Relaxed structures: P63/mmc K3P(10-10) on C2/c BiO2(100)

1 cell of K3P(10-10) on 2 of BiO2(100), with [1-210] along [001]; the film is strained by +3.6% and −1.4% in the plane and +0.0% along its normal. The learned potential PET-MAD placed the film on the substrate, for up to three pairs of terminations. DFT then relaxed up to 6 Å on each side of the interface, with the rest of the substrate held and the rest of the film rigid, and the same atoms of each slab alone.

The interface (32 Bi, 30 K, 64 O and 10 P atoms), relaxed in r2SCAN+rVV10:
136
Lattice="0 5.5623 0 -10.3305 0 0 0 0 61.44" pbc="T T F"
Bi -6.634 1.939 6.95
Bi -1.469 1.939 6.95
O -5.696 3.796 7.419
O -0.531 3.796 7.419
O -9.929 1.126 7.481
O -4.764 1.126 7.481
O -7.973 3.048 8.445
O -2.808 3.048 8.445
O -7.32 0.514 8.563
O -2.155 0.514 8.563
Bi -9.096 1.476 9.325
Bi -3.931 1.476 9.325
Bi -6.4 4.289 9.275
Bi -1.234 4.289 9.275
O -5.487 2.612 10.21
O -0.322 2.612 10.21
O -9.949 5.327 10.165
O -4.784 5.327 10.165
O -8.207 1.957 11.138
O -3.041 1.957 11.138
O -7.3 4.745 11.083
O -2.135 4.745 11.083
Bi -6.528 1.066 12.218
Bi -1.363 1.066 12.218
Bi -8.968 3.847 12.218
Bi -3.802 3.847 12.218
O -8.186 0.163 13.314
O -3.021 0.163 13.314
O -7.31 2.945 13.314
O -2.144 2.945 13.314
O -9.996 2.335 14.288
O -4.831 2.335 14.288
O -5.499 5.116 14.288
O -0.334 5.116 14.288
Bi -9.039 0.657 15.147
Bi -3.874 0.657 15.147
Bi -6.457 3.438 15.147
Bi -1.291 3.438 15.147
O -7.414 1.76 16.007
O -2.249 1.76 16.007
O -8.082 4.541 16.007
O -2.917 4.541 16.007
O -9.892 1.15 16.981
O -4.727 1.15 16.981
O -5.604 3.931 16.981
O -0.438 3.931 16.981
Bi -6.385 0.247 18.077
Bi -1.22 0.247 18.077
Bi -9.111 3.028 18.077
Bi -3.946 3.028 18.077
O -5.604 2.126 19.172
O -0.438 2.126 19.172
O -9.892 4.907 19.172
O -4.727 4.907 19.172
O -8.082 1.516 20.146
O -2.917 1.516 20.146
O -7.414 4.297 20.146
O -2.249 4.297 20.146
Bi -6.457 2.619 21.006
Bi -1.291 2.619 21.006
Bi -9.039 5.4 21.006
Bi -3.874 5.4 21.006
O -5.499 0.941 21.865
O -0.334 0.941 21.865
O -9.996 3.722 21.865
O -4.831 3.722 21.865
O -8.186 0.331 22.839
O -3.021 0.331 22.839
O -7.31 3.112 22.839
O -2.144 3.112 22.839
Bi -8.968 2.209 23.935
Bi -3.802 2.209 23.935
Bi -6.528 4.991 23.935
Bi -1.363 4.991 23.935
O -7.274 1.327 24.996
O -2.071 1.341 24.981
O -8.199 4.087 25.042
O -3.036 4.099 25.06
O -5.555 3.468 26.038
O -9.887 0.726 26.053
O -4.805 0.744 26.07
O -0.374 3.64 26.135
Bi -1.169 1.839 26.779
Bi -6.502 1.782 26.884
Bi -8.963 4.588 26.941
Bi -3.983 4.56 26.864
O -2.361 0.242 27.633
O -2.95 2.844 27.592
O -7.231 5.551 27.59
O -8.15 2.789 27.695
O -5.545 2.036 28.764
O -0.679 2.021 28.789
O -4.419 4.952 28.909
O -9.609 4.903 28.965
Bi -3.572 1.379 29.133
K -6.791 4.117 29.657
K -1.609 4.218 29.654
Bi -9.437 1.25 29.929
K -6.017 1.221 31.523
P -0.705 1.019 31.904
K -9.367 3.864 32.785
K -2.891 3.901 33.055
P -6.149 3.947 33.359
K -1.222 1.124 34.941
K -6.555 1.151 34.872
K -8.212 3.923 36.526
K -4.724 3.913 36.525
P -1.302 3.915 36.548
P -6.468 1.141 38.136
K -9.889 1.127 38.158
K -3.048 1.142 38.158
K -6.475 3.92 39.778
K -1.307 3.914 39.793
K -8.212 1.141 41.413
K -4.724 1.131 41.412
P -1.302 1.134 41.435
K -9.889 3.909 43.046
P -6.468 3.922 43.023
K -3.048 3.923 43.045
K -6.475 1.139 44.665
K -1.307 1.133 44.68
K -8.212 3.923 46.3
K -4.724 3.913 46.3
P -1.302 3.915 46.322
K -9.889 1.127 47.933
P -6.468 1.141 47.91
K -3.048 1.142 47.932
K -6.483 3.922 49.485
K -1.311 3.911 49.679
K -8.223 1.143 51.166
K -4.724 1.141 51.151
P -1.312 1.134 51.355
P -6.475 3.925 52.691
K -9.823 3.923 52.947
K -3.122 3.924 52.936
K -6.456 1.148 54.473

The strained slab of P63/mmc K3P(10-10) alone (30 K and 10 P atoms), relaxed in r2SCAN+rVV10:
40
Lattice="0 5.5623 0 -10.3305 0 0 0 0 38.4" pbc="T T F"
K -1.329 3.924 6.957
K -8.322 1.134 8.491
K -4.693 1.138 8.484
P -1.345 1.139 8.739
P -6.513 3.915 10.074
K -9.924 3.915 10.277
K -3.093 3.918 10.265
K -6.516 1.132 11.749
K -1.358 1.134 11.944
K -8.251 3.923 13.496
K -4.763 3.913 13.495
P -1.341 3.915 13.518
K -9.929 1.128 15.128
P -6.507 1.141 15.106
K -3.088 1.142 15.128
K -6.515 3.92 16.748
K -1.346 3.915 16.762
K -8.251 1.142 18.383
K -4.763 1.132 18.382
P -1.341 1.134 18.405
K -9.929 3.909 20.016
P -6.507 3.922 19.993
K -3.088 3.923 20.015
K -6.515 1.139 21.635
K -1.346 1.133 21.65
K -8.251 3.923 23.27
K -4.763 3.913 23.27
P -1.341 3.915 23.292
K -9.929 1.128 24.903
P -6.507 1.141 24.88
K -3.088 1.142 24.902
K -6.522 3.922 26.455
K -1.35 3.912 26.649
K -8.262 1.143 28.136
K -4.763 1.141 28.121
P -1.351 1.134 28.325
P -6.514 3.925 29.661
K -9.862 3.923 29.918
K -3.162 3.924 29.906
K -6.495 1.148 31.443
